Relaxed structures from a DFT study of the aqueous cleavage of the Sn-N bond of Sn(OH)3-NHSn(OH)3 (a cluster model of the oxidised surface of a nitride of Sn) by OH⁻; 3 further explicit waters, hydrolysis

They can include metastable forms and fragments. Learned potentials proposed many of the starting structures.

The reactants' complex (14 H, 1 N, 10 O and 2 Sn atoms, charge -1, singlet), relaxed in B3LYP-D4 in a continuum of water:
27
pbc="F F F"
O -3.354 1.468 -1.801
Sn -1.844 0.484 -0.904
O -1.377 -0.307 -2.728
O -2.201 1.366 0.933
N 0.169 1.148 -0.639
Sn 1.763 -0.306 -0.103
O 0.217 -1.388 1.197
O 2.03 0.914 1.542
O 3.182 0.7 -1.183
O 1.006 -1.396 -1.677
O -2.131 -1.352 -0.053
O 3.074 -1.748 0.527
O -0.367 0.681 2.854
H -3.812 2.034 -1.158
H -0.544 -0.805 -2.582
H -3.106 1.203 1.244
H 0.481 1.571 -1.52
H -0.029 -0.78 1.947
H -0.655 -1.544 0.73
H 3.246 0.329 -2.076
H 1.429 -2.266 -1.739
H -2.188 -2.032 -0.744
H 0.19 1.899 0.057
H 2.74 0.566 2.103
H 2.62 -2.382 1.102
H -1.042 0.988 2.195
H 0.504 0.958 2.477

The products' complex (14 H, 1 N, 10 O and 2 Sn atoms, charge -1, singlet), relaxed in B3LYP-D4 in a continuum of water:
27
pbc="F F F"
O 0.614 0.581 1.658
Sn -0.559 -1.053 1.66
O -2.353 -0.165 1.358
O -0.592 -2.141 -0.055
N 1.359 -2.164 2.025
Sn -0.414 1.472 -1.88
O 1.3 2.415 -2.526
O -1.346 2.143 -3.546
O -0.392 2.466 -0.101
O 0.51 -0.326 -1.925
O -1.087 -1.832 3.437
O -2.228 0.743 -1.223
O 2.65 0.039 -0.181
H 0.194 1.304 1.127
H -2.361 0.186 0.43
H -1.503 -2.2 -0.386
H 1.795 -1.888 2.91
H 2.052 2.14 -1.979
H 2.03 -1.963 1.276
H 0.298 3.148 -0.121
H 0.056 -0.986 -1.352
H -1.995 -1.573 3.661
H 1.216 -3.178 2.054
H -0.706 2.583 -4.128
H -2.591 0.093 -1.844
H 2.005 -0.14 -0.905
H 2.05 0.294 0.556
